Relaxed surfaces of Pd5In4Hg2 (I4/mmm)

Miller indices refer to the conventional cell with roughly a = 3.2 Å, c = 37.9 Å. A slab's termination, or an adsorbate's site, needn't be the most stable one. Unless it was free, the lattice is the bulk crystal's, which may come from another functional.

A (001) slab (2 Hg, 4 In and 5 Pd atoms), relaxed in r2SCAN:
11
Lattice="3.2692 0 0 0 3.2692 0 0 0 30.7326" pbc="T T F"
Hg 0 0 7.161
Pd 1.635 1.635 8.903
In 0 0 10.477
Pd 1.635 1.635 12.11
In 0 0 13.729
Pd 1.635 1.635 15.366
In 0 0 17.004
Pd 1.635 1.635 18.622
In 0 0 20.255
Pd 1.635 1.635 21.83
Hg 0 0 23.572

A (001) slab with O added as an adsorbate (8 Hg, 16 In, 1 O and 20 Pd atoms), relaxed in r2SCAN with the first 24 atoms held:
45
Lattice="6.5384 0 0 0 6.5384 0 0 0 30.7326" pbc="T T F"
Hg 0 0 5.911
Hg 3.269 0 5.911
Hg 0 3.269 5.911
Hg 3.269 3.269 5.911
Pd 1.635 1.635 7.653
Pd 4.904 1.635 7.653
Pd 1.635 4.904 7.653
Pd 4.904 4.904 7.653
In 0 0 9.227
In 3.269 0 9.227
In 0 3.269 9.227
In 3.269 3.269 9.227
Pd 1.635 1.635 10.86
Pd 4.904 1.635 10.86
Pd 1.635 4.904 10.86
Pd 4.904 4.904 10.86
In 0 0 12.479
In 3.269 0 12.479
In 0 3.269 12.479
In 3.269 3.269 12.479
Pd 1.635 1.635 14.116
Pd 4.904 1.635 14.116
Pd 1.635 4.904 14.116
Pd 4.904 4.904 14.116
In 0.005 0.012 15.741
In 3.263 0.012 15.74
In 0.006 3.268 15.739
In 3.262 3.268 15.738
Pd 4.899 4.911 17.338
Pd 1.637 1.648 17.447
Pd 4.9 1.66 17.374
Pd 1.637 4.904 17.37
In 3.304 3.309 19.023
In 6.502 3.31 19.012
In 3.303 6.515 18.994
In 6.503 6.514 18.983
Pd 1.624 1.628 20.397
Pd 4.916 1.606 20.583
Pd 1.623 4.929 20.555
Pd 4.917 4.912 20.718
Hg 0.04 0.017 22.349
Hg 3.238 0.015 22.32
Hg 3.361 3.342 22.352
Hg 6.444 3.34 22.38
O 1.637 2.021 22.823

A (001) slab with O2H added as an adsorbate (1 H, 8 Hg, 16 In, 2 O and 20 Pd atoms), relaxed in r2SCAN with the first 24 atoms held:
47
Lattice="6.5384 0 0 0 6.5384 0 0 0 30.7326" pbc="T T F"
Hg 0 0 5.911
Hg 3.269 0 5.911
Hg 0 3.269 5.911
Hg 3.269 3.269 5.911
Pd 1.635 1.635 7.653
Pd 4.904 1.635 7.653
Pd 1.635 4.904 7.653
Pd 4.904 4.904 7.653
In 0 0 9.227
In 3.269 0 9.227
In 0 3.269 9.227
In 3.269 3.269 9.227
Pd 1.635 1.635 10.86
Pd 4.904 1.635 10.86
Pd 1.635 4.904 10.86
Pd 4.904 4.904 10.86
In 0 0 12.479
In 3.269 0 12.479
In 0 3.269 12.479
In 3.269 3.269 12.479
Pd 1.635 1.635 14.116
Pd 4.904 1.635 14.116
Pd 1.635 4.904 14.116
Pd 4.904 4.904 14.116
In 3.272 0.002 15.733
In 0 3.273 15.734
In 3.272 3.267 15.733
In 0 6.535 15.734
Pd 1.621 1.635 17.373
Pd 4.927 1.635 17.392
Pd 1.638 4.904 17.384
Pd 4.903 4.904 17.372
In 3.271 3.274 18.973
In 6.537 3.295 18.999
In 3.271 6.534 18.973
In 6.537 6.513 18.999
Pd 1.655 1.635 20.483
Pd 4.89 1.635 20.539
Pd 1.666 4.904 20.615
Pd 4.85 4.904 20.582
Hg 0.004 0.017 22.259
Hg 0.004 3.252 22.259
Hg 3.293 3.301 22.308
Hg 3.293 6.507 22.308
O 2.987 1.635 23.938
O 1.6 1.635 24.387
H 1.726 1.635 25.345
